Relaxed point defects in RbSiGe2P3 (Pmc21)

Each is one defect in a periodic cell, named by the atoms that it adds and removes. Nearby atoms may have rearranged, and its site needn't be the most stable one. Unless it was free, the lattice is the bulk crystal's, which may come from another functional.

P in place of one Rb atom (Ge16P25Rb7Si8, charge -2), relaxed in r2SCAN:
56
Lattice="7.2439 9.5662 0 7.2439 -9.5662 0 7.2439 0 -10.6442" pbc="T T T"
Si 10.869 -1.542 -10.381
Si 14.486 -1.385 -10.382
Si 18.114 -1.383 -10.381
Si 14.487 8.029 -10.383
Rb 13.359 -5.979 -9.498
Rb 11.979 3.584 -9.499
P 7.276 0.463 -9.393
P 10.834 0.459 -9.39
P 14.453 0.617 -9.37
P 18.145 0.619 -9.37
Rb 16.289 3.601 -9.429
P 10.898 -3.166 -8.857
P 14.527 -3.008 -8.873
P 18.08 -3.005 -8.871
P 14.45 6.406 -8.856
Ge 9.053 -0.135 -7.962
Ge 12.658 -0.071 -7.975
Ge 16.3 0.002 -7.985
Ge 12.698 9.497 -7.975
Ge 9.053 -2.625 -7.379
Ge 12.712 -2.531 -7.416
Ge 16.303 -2.451 -7.408
Ge 12.643 7.04 -7.407
P 9.057 1.71 -6.47
P 12.683 -7.836 -6.439
P 12.671 1.732 -6.444
P 16.3 1.766 -6.41
Si 10.878 -8.18 -5.103
Si 7.257 1.396 -5.12
Si 10.858 1.396 -5.12
Si 14.476 1.385 -5.106
Rb 12.642 -3.606 -4.089
Rb 9.057 5.948 -4.134
Rb 12.718 5.96 -4.087
P 3.612 -0.573 -3.989
P 7.253 -0.558 -4.011
P 10.859 -0.557 -4.01
P 14.504 -0.572 -3.988
Rb 9.056 -3.653 -3.712
P 10.91 -6.511 -3.643
P 7.244 3.066 -3.642
P 10.871 3.066 -3.642
P 14.446 3.056 -3.648
Ge 5.434 0.054 -2.606
Ge 9.056 0.111 -2.611
Ge 12.681 0.053 -2.606
Ge 1.816 0.049 -2.523
Ge 9.054 -6.902 -2.179
Ge 9.058 2.595 -2.158
Ge 5.458 2.557 -2.126
Ge 12.659 2.556 -2.126
P 5.451 -1.774 -1.088
P 12.66 -1.774 -1.087
P 9.057 -1.663 -1.064
P 9.057 7.697 -1.085
P 9.045 -5.519 -0.529

P in place of one Rb atom (Ge16P25Rb7Si8, charge +1, atomic moments summing to 0.5 μB), loosely relaxed in r2SCAN:
56
Lattice="7.2439 9.5662 0 7.2439 -9.5662 0 7.2439 0 -10.6442" pbc="T T T"
Si 14.531 8.066 -10.481
Si 10.922 -1.438 -10.418
Si 14.541 -1.329 -10.38
Si 18.148 -1.288 -10.413
P 7.393 0.57 -9.527
P 10.906 0.611 -9.474
P 18.149 0.785 -9.485
Rb 16.212 3.765 -9.467
P 14.506 0.718 -9.415
Rb 12.086 3.741 -9.397
Rb 12.854 -5.67 -9.027
P 10.904 -2.986 -8.831
P 14.582 -2.913 -8.832
P 18.148 -2.836 -8.838
P 14.497 6.598 -8.841
Ge 12.676 -9.354 -8.049
Ge 9.174 0.082 -7.981
Ge 12.707 0.068 -8.021
Ge 16.352 0.144 -8.026
Ge 9.096 -2.39 -7.389
Ge 12.742 -2.368 -7.396
Ge 16.359 -2.285 -7.385
Ge 12.714 7.326 -7.422
P 12.694 1.836 -6.429
P 9.087 1.877 -6.421
P 16.348 1.878 -6.389
P 12.694 -7.673 -6.334
Si 14.51 1.379 -5.157
Si 7.291 1.435 -5.075
Si 10.891 1.466 -5.075
Si 10.874 -8.126 -5.014
Rb 9.07 5.79 -4.273
P 14.473 -0.689 -4.213
Rb 12.733 5.917 -4.152
Rb 12.636 -3.719 -4.126
P 3.723 -0.633 -4.132
P 7.294 -0.573 -4.062
P 10.863 -0.559 -4.087
Rb 9.073 -3.634 -4.018
P 14.521 2.962 -3.557
P 7.247 3.036 -3.523
P 10.916 3.049 -3.486
P 10.855 -6.598 -3.302
Ge 9.075 9.25 -2.802
Ge 12.72 -0.097 -2.722
Ge 5.486 -0.027 -2.633
Ge 9.085 0.057 -2.638
Ge 8.944 -7.546 -2.212
Ge 12.802 2.29 -2.063
Ge 9.07 2.509 -2.057
Ge 5.534 2.4 -1.964
P 5.506 -1.803 -1.077
P 12.686 -1.804 -1.111
P 9.099 -1.705 -1.075
P 9.114 7.63 -1.116
P 7.631 -7.246 -0.243

P in place of one Rb atom (Ge16P25Rb7Si8, charge -1, atomic moments summing to 0.4 μB), relaxed in r2SCAN:
56
Lattice="7.2439 9.5662 0 7.2439 -9.5662 0 7.2439 0 -10.6442" pbc="T T T"
Si 10.88 -1.479 -10.384
Si 14.494 -1.379 -10.392
Si 18.108 -1.379 -10.393
Si 14.475 8.088 -10.383
Rb 13.187 -5.944 -9.429
P 7.256 0.52 -9.381
P 10.856 0.519 -9.383
P 14.469 0.626 -9.375
P 18.132 0.627 -9.379
Rb 12.168 3.621 -9.428
Rb 16.299 3.635 -9.431
P 10.896 -3.111 -8.871
P 14.523 -3.002 -8.881
P 18.082 -3.001 -8.881
P 14.459 6.457 -8.869
Ge 9.057 -0.073 -7.975
Ge 12.676 -0.047 -7.969
Ge 16.303 0.009 -7.982
Ge 12.678 9.52 -7.968
Ge 9.057 -2.555 -7.414
Ge 12.71 -2.513 -7.417
Ge 16.303 -2.452 -7.415
Ge 12.648 7.056 -7.412
P 9.056 1.753 -6.464
P 12.676 -7.808 -6.428
P 12.679 1.758 -6.43
P 16.299 1.794 -6.416
Si 10.869 -8.145 -5.101
Si 7.256 1.413 -5.117
Si 10.855 1.414 -5.117
Si 14.485 1.421 -5.101
Rb 12.677 -3.606 -4.082
Rb 9.053 5.92 -4.144
Rb 12.674 5.961 -4.081
Rb 9.053 -3.606 -4.016
P 3.626 -0.56 -4.024
P 7.242 -0.556 -4.031
P 10.867 -0.555 -4.031
P 14.481 -0.561 -4.025
P 10.903 -6.497 -3.593
P 7.243 3.057 -3.611
P 10.867 3.059 -3.612
P 14.449 3.068 -3.592
Ge 1.809 -0.035 -2.607
Ge 5.439 0.055 -2.611
Ge 9.055 0.073 -2.629
Ge 12.671 0.056 -2.61
Ge 9.055 -7.115 -2.245
Ge 5.466 2.541 -2.088
Ge 12.642 2.541 -2.086
Ge 9.057 2.556 -2.13
P 5.449 -1.761 -1.09
P 12.664 -1.762 -1.091
P 9.056 -1.713 -1.086
P 9.055 7.743 -1.077
P 9.055 -6.132 -0.257

P in place of one Si atom (Ge16P25Rb8Si7, charge -3), loosely relaxed in r2SCAN:
56
Lattice="7.2439 9.5662 0 7.2439 -9.5662 0 7.2439 0 -10.6442" pbc="T T T"
Si 18.122 -1.368 -10.562
Si 10.814 -1.505 -10.4
Si 14.489 8.184 -10.419
Rb 16.245 -5.922 -9.487
P 14.448 0.761 -9.496
Rb 12.54 -6.013 -9.424
P 10.844 0.524 -9.408
P 18.14 0.585 -9.43
Rb 12.61 3.638 -9.379
Rb 16.248 3.631 -9.393
P 7.248 0.577 -9.327
P 18.081 -3 -9.013
P 14.468 6.544 -8.892
P 14.34 -3.263 -8.829
P 10.802 -3.07 -8.806
Ge 16.191 0.006 -8.203
Ge 12.784 -0.011 -8.127
Ge 12.644 9.534 -7.963
Ge 9.068 -0.043 -7.936
Ge 16.235 -2.431 -7.608
Ge 12.595 7.047 -7.481
Ge 12.641 -2.451 -7.395
Ge 8.991 -2.51 -7.344
P 16.37 1.718 -6.487
P 12.709 1.754 -6.486
P 12.716 -7.81 -6.404
P 9.086 1.78 -6.415
Si 14.543 1.43 -5.185
Si 10.897 -8.157 -5.096
Si 7.281 1.427 -5.055
Si 10.936 1.455 -5.118
Rb 9.148 6.01 -4.206
Rb 12.798 5.953 -4.17
Rb 12.702 -3.585 -4.093
P 10.912 -0.521 -4.093
P 14.553 -0.548 -4.099
P 3.711 -0.539 -3.989
P 7.317 -0.517 -3.95
Rb 9.085 -3.563 -3.812
P 14.55 3.062 -3.654
P 10.913 -6.493 -3.607
P 7.294 3.101 -3.575
P 10.921 3.108 -3.621
Ge 12.734 0.05 -2.696
Ge 1.853 0.047 -2.649
Ge 9.173 0.055 -2.56
Ge 5.516 0.011 -2.478
Ge 9.09 -7.027 -2.151
Ge 12.746 2.536 -2.163
Ge 5.476 2.577 -2.104
Ge 9.131 2.568 -2.121
P 5.168 -2.068 -1.215
P 9.1 -1.694 -1.093
P 12.744 -1.731 -1.134
P 9.016 7.813 -1.101
P 6.603 -3.336 -0.305

P in place of one Si atom (Ge16P25Rb8Si7, charge -2, atomic moments summing to 0.4 μB), relaxed in r2SCAN:
56
Lattice="7.2439 9.5662 0 7.2439 -9.5662 0 7.2439 0 -10.6442" pbc="T T T"
Si 10.807 -1.401 -10.434
Si 18.164 -1.396 -10.441
Si 14.488 8.196 -10.412
Rb 12.649 -5.931 -9.461
P 14.483 0.772 -9.489
Rb 16.318 -5.932 -9.449
P 10.845 0.591 -9.399
P 18.131 0.593 -9.4
P 7.245 0.595 -9.318
Rb 12.676 3.652 -9.348
Rb 16.291 3.652 -9.341
P 14.476 -3.164 -9.043
P 10.84 -3.022 -8.909
P 18.133 -3.018 -8.915
P 14.484 6.558 -8.88
Ge 12.783 0.021 -8.143
Ge 16.19 0.026 -8.148
Ge 9.075 -0.022 -7.941
Ge 12.657 9.543 -7.942
Ge 12.737 -2.441 -7.577
Ge 16.23 -2.436 -7.594
Ge 9.057 -2.495 -7.406
Ge 12.667 7.07 -7.404
P 12.689 -7.797 -6.386
P 12.658 1.738 -6.449
P 16.317 1.737 -6.446
P 9.043 1.769 -6.382
Si 14.487 1.415 -5.15
Si 10.856 -8.153 -5.086
Si 10.878 1.413 -5.086
Si 7.243 1.395 -5.034
Rb 12.662 -3.6 -4.154
Rb 9.069 5.967 -4.162
Rb 9.032 -3.661 -4.071
P 14.489 -0.563 -4.068
Rb 12.702 5.901 -4.076
P 3.63 -0.566 -4.037
P 7.242 -0.594 -3.98
P 10.859 -0.566 -4.04
P 10.878 -6.521 -3.564
P 10.85 3.042 -3.559
P 14.489 3.043 -3.623
P 7.244 3.025 -3.506
Ge 12.687 0.033 -2.651
Ge 9.045 -9.532 -2.649
Ge 5.418 -0.036 -2.558
Ge 9.071 -0.035 -2.563
Ge 9.036 -7.05 -2.124
Ge 5.414 2.477 -2.05
Ge 12.698 2.513 -2.127
Ge 9.07 2.475 -2.044
P 5.183 -1.951 -1.207
P 9.298 -1.943 -1.209
P 12.719 -1.743 -1.094
P 9.013 7.821 -1.095
P 7.231 -2.719 -0.578

P in place of one Ge atom (Ge39P61Rb20Si20, charge +1), relaxed in r2SCAN:
140
Lattice="-7.2439 9.5662 10.6442 -7.2439 9.5662 -10.6442 -10.8658 -9.5662 10.6442" pbc="T T T"
Ge -9.055 9.519 -7.973
Ge -9.053 7.048 -7.421
Ge -5.432 7.052 -7.421
P -9.055 11.329 -6.445
Si -10.868 10.992 -5.111
Rb -12.67 5.93 -4.114
Rb -9.052 5.94 -4.092
Rb -5.438 5.935 -4.093
P -10.865 8.995 -4.065
P -7.243 8.999 -4.055
P -10.872 12.618 -3.58
Ge -12.683 9.615 -2.669
Ge -9.058 9.615 -2.647
Ge -12.676 2.516 -2.115
Ge -9.056 2.496 -2.106
Ge -5.437 2.511 -2.112
Ge -12.684 12.086 -2.106
P -12.675 7.796 -1.132
P -9.06 7.799 -1.114
Si -10.873 8.138 0.223
Si -7.243 8.134 0.223
Si -14.491 8.179 0.165
Si -14.487 17.705 0.212
P -10.862 0.567 1.244
P -7.246 0.57 1.244
Rb -16.297 3.586 1.201
Rb -12.692 3.616 1.222
Rb -9.056 3.632 1.218
Rb -5.428 3.633 1.215
P -14.464 10.152 1.239
Rb -16.297 13.238 1.207
Rb -12.663 13.221 1.216
P -18.111 0.568 1.256
P -14.489 0.567 1.256
P -3.616 0.573 1.255
P -10.865 10.137 1.254
P -7.243 6.502 1.746
P -14.485 16.082 1.744
P -10.916 6.511 1.758
P -18.043 6.583 1.758
P -14.557 6.58 1.757
Ge -16.3 9.607 2.591
Ge -16.3 -0.043 2.669
Ge -12.672 -0.047 2.662
Ge -9.053 -0.042 2.661
Ge -5.433 -0.043 2.659
Ge -12.662 9.545 2.681
Ge -9.055 9.521 2.674
P -16.299 7.217 2.961
Ge -12.671 -2.516 3.22
Ge -9.055 -2.512 3.219
Ge -5.439 -2.512 3.217
Ge -9.066 7.046 3.225
Ge -5.422 7.05 3.225
Ge -12.707 7.083 3.262
P -16.303 1.769 4.198
P -12.68 1.768 4.187
P -9.054 1.773 4.185
P -5.429 1.768 4.188
P -16.299 11.295 4.211
P -12.676 11.346 4.205
P -9.056 11.336 4.195
Si -18.112 1.427 5.54
Si -14.488 1.432 5.531
Si -10.866 1.436 5.52
Si -7.242 1.435 5.522
Si -18.123 10.97 5.546
Si -14.475 10.971 5.546
Si -10.86 10.996 5.542
Rb -16.299 5.941 6.224
Rb -12.682 -3.632 6.53
Rb -9.056 -3.633 6.522
Rb -9.05 5.937 6.546
Rb -5.434 5.935 6.549
P -14.49 -0.565 6.576
P -10.868 -0.563 6.558
P -7.244 -0.566 6.557
Rb -19.936 5.929 6.631
Rb -12.663 5.935 6.63
P -21.732 8.998 6.573
P -18.117 8.978 6.58
P -14.483 8.978 6.579
P -10.863 8.997 6.576
P -7.245 8.999 6.574
P -18.107 3.065 7.056
P -14.492 3.067 7.054
P -10.863 3.06 7.053
P -7.242 3.06 7.054
P -18.102 12.61 7.056
P -14.496 12.609 7.057
P -10.865 12.625 7.066
Ge -16.295 0.054 7.997
Ge -12.673 0.056 7.974
Ge -9.055 0.065 7.954
Ge -19.925 9.603 7.997
Ge -16.299 9.588 7.99
Ge -12.673 9.6 7.995
Ge -9.052 9.61 7.993
Ge -12.673 -7.046 8.538
Ge -9.058 -7.049 8.53
Ge -19.92 2.526 8.536
Ge -16.299 2.535 8.536
Ge -12.675 2.53 8.529
Ge -9.054 2.527 8.529
P -16.292 -1.762 9.53
P -12.678 -1.764 9.51
P -9.054 -1.744 9.487
P -23.542 7.799 9.517
P -19.925 7.798 9.527
P -16.298 7.768 9.503
P -12.671 7.798 9.529
P -9.054 7.797 9.519
Si -10.862 -1.386 10.808
Si -14.479 -1.426 10.868
Si -21.735 8.138 10.861
Si -18.103 8.131 10.852
Si -14.493 8.134 10.853
Si -10.86 8.142 10.862
Rb -12.658 -5.95 11.881
P -18.11 0.566 11.903
P -14.489 0.575 11.898
P -10.888 0.588 11.88
Rb -19.913 3.638 11.865
Rb -16.303 3.641 11.861
Rb -12.688 3.659 11.857
P -14.437 -3.052 12.404
P -21.729 6.514 12.391
P -18.107 6.51 12.387
P -14.493 6.512 12.387
P -10.866 6.517 12.392
Ge -16.299 -0.041 13.317
Ge -12.69 -0.017 13.323
Ge -12.647 -2.477 13.91
P -16.299 1.772 14.84
P -12.676 1.783 14.847
Si -18.111 1.429 16.179
Si -14.493 1.431 16.183
P -18.111 3.061 17.701
P -14.489 3.062 17.704
Ge -16.3 0.043 18.633

One Rb vacancy (Ge40P60Rb19Si20, charge -1), relaxed in r2SCAN:
139
Lattice="-7.2439 9.5662 10.6442 -7.2439 9.5662 -10.6442 -10.8658 -9.5662 10.6442" pbc="T T T"
Ge -9.035 9.499 -8.003
Ge -9.062 7.03 -7.434
Ge -5.433 7.03 -7.427
P -9.045 11.316 -6.478
Si -10.855 10.984 -5.135
Rb -12.685 5.93 -4.097
Rb -9.053 5.933 -4.107
Rb -5.426 5.932 -4.101
P -10.866 8.998 -4.07
P -7.239 8.994 -4.072
P -10.854 12.623 -3.616
Ge -12.677 9.622 -2.661
Ge -9.05 9.614 -2.66
Ge -12.671 2.509 -2.076
Ge -9.049 2.512 -2.104
Ge -5.431 2.512 -2.109
Ge -12.67 12.099 -2.141
P -12.692 7.825 -1.122
P -9.058 7.802 -1.13
Si -10.874 8.146 0.21
Si -7.24 8.131 0.207
Si -14.497 8.198 0.222
Si -14.486 17.646 0.205
P -18.092 0.513 1.215
P -14.505 0.513 1.216
P -10.885 0.545 1.234
P -7.246 0.573 1.238
P -3.603 0.55 1.236
Rb -13.321 3.617 1.198
Rb -9.203 3.63 1.21
Rb -5.284 3.63 1.207
P -14.487 10.203 1.248
Rb -16.307 13.209 1.19
Rb -12.666 13.194 1.199
P -10.853 10.144 1.255
P -10.92 6.508 1.724
P -7.242 6.488 1.717
P -14.535 6.584 1.75
P -14.489 16.033 1.748
P -18.066 6.587 1.752
Ge -16.299 -0.062 2.642
Ge -12.696 -0.07 2.643
Ge -9.063 -0.047 2.645
Ge -5.428 -0.044 2.645
Ge -9.054 9.507 2.674
Ge -16.301 9.588 2.667
Ge -12.682 9.561 2.66
Ge -12.667 -2.54 3.214
Ge -9.054 -2.518 3.214
Ge -5.439 -2.514 3.21
Ge -9.075 7.021 3.183
Ge -5.411 7.022 3.186
Ge -16.3 7.129 3.244
Ge -12.713 7.094 3.205
P -16.3 1.772 4.144
P -12.689 1.754 4.161
P -9.056 1.764 4.174
P -5.428 1.762 4.179
P -9.043 11.325 4.203
P -16.303 11.389 4.205
P -12.667 11.364 4.198
Si -18.095 1.414 5.503
Si -14.503 1.42 5.501
Si -10.876 1.426 5.502
Si -7.244 1.423 5.51
Si -18.115 11.014 5.537
Si -14.487 11.01 5.527
Si -10.861 10.993 5.534
Rb -19.913 5.939 6.513
Rb -16.305 5.936 6.505
Rb -12.684 5.944 6.515
Rb -9.055 5.941 6.519
Rb -5.423 5.94 6.518
Rb -12.67 -3.637 6.556
Rb -9.055 -3.632 6.583
P -14.489 -0.566 6.571
P -10.864 -0.557 6.568
P -7.247 -0.561 6.574
P -21.738 9 6.594
P -18.114 9.007 6.566
P -14.49 9.005 6.56
P -10.866 8.994 6.573
P -7.235 8.992 6.596
P -18.106 3.047 7.032
P -14.498 3.059 7.025
P -10.879 3.066 7.02
P -7.238 3.066 7.023
P -21.75 12.617 7.115
P -18.117 12.623 7.081
P -14.484 12.624 7.066
P -10.858 12.616 7.065
Ge -16.298 0.049 7.986
Ge -12.677 0.06 7.977
Ge -9.057 0.073 7.98
Ge -19.92 9.602 8.001
Ge -16.3 9.606 7.98
Ge -12.679 9.606 7.982
Ge -9.056 9.597 8
Ge -19.915 2.527 8.515
Ge -16.298 2.527 8.518
Ge -12.687 2.537 8.506
Ge -9.06 2.548 8.496
Ge -12.686 -7.059 8.557
Ge -9.061 -7.052 8.645
P -16.288 -1.763 9.516
P -12.661 -1.735 9.52
P -9.058 -1.712 9.525
P -23.54 7.739 9.508
P -19.914 7.76 9.501
P -16.295 7.786 9.501
P -12.682 7.788 9.506
P -9.06 7.76 9.506
Si -21.729 8.08 10.85
Si -18.109 8.115 10.843
Si -14.49 8.139 10.846
Si -10.866 8.12 10.845
Si -14.475 -1.415 10.858
Si -10.861 -1.364 10.87
Rb -12.024 -5.946 11.839
Rb -12.684 3.641 11.849
P -18.106 0.554 11.91
P -14.497 0.581 11.906
P -10.875 0.64 11.902
Rb -19.901 3.608 11.864
Rb -16.299 3.616 11.865
P -14.432 -3.052 12.372
P -21.726 6.466 12.393
P -18.101 6.49 12.378
P -14.491 6.509 12.376
P -10.875 6.496 12.378
Ge -16.295 -0.056 13.326
Ge -12.676 -0.003 13.322
Ge -12.64 -2.475 13.857
P -16.299 1.764 14.855
P -12.693 1.805 14.859
Si -18.103 1.423 16.203
Si -14.495 1.439 16.211
P -18.096 3.041 17.745
Ge -16.298 0.037 18.676
